Relaxed crystal structures

Mg2RuSn (Fm-3m), relaxed in r2SCAN:
{"group": "Fm-3m", "cell": {"a": 6.588}, "sites": [["Sn", "4a", 0, 0, 0], ["Ru", "4b", 0.5, 0.5, 0.5], ["Mg", "8c", 0.25, 0.25, 0.25]]}

CdZnSn2Sb4 (I-4), relaxed in r2SCAN:
{"group": "I-4", "cell": {"a": 6.432, "c": 12.86}, "sites": [["Cd", "2a", 0, 0, 0], ["Zn", "2c", 0, 0.5, 0.25], ["Sn", "2b", 0, 0, 0.5], ["Sn", "2d", 0, 0.5, 0.75], ["Sb", "8g", 0.2363, 0.2611, 0.1294]]}
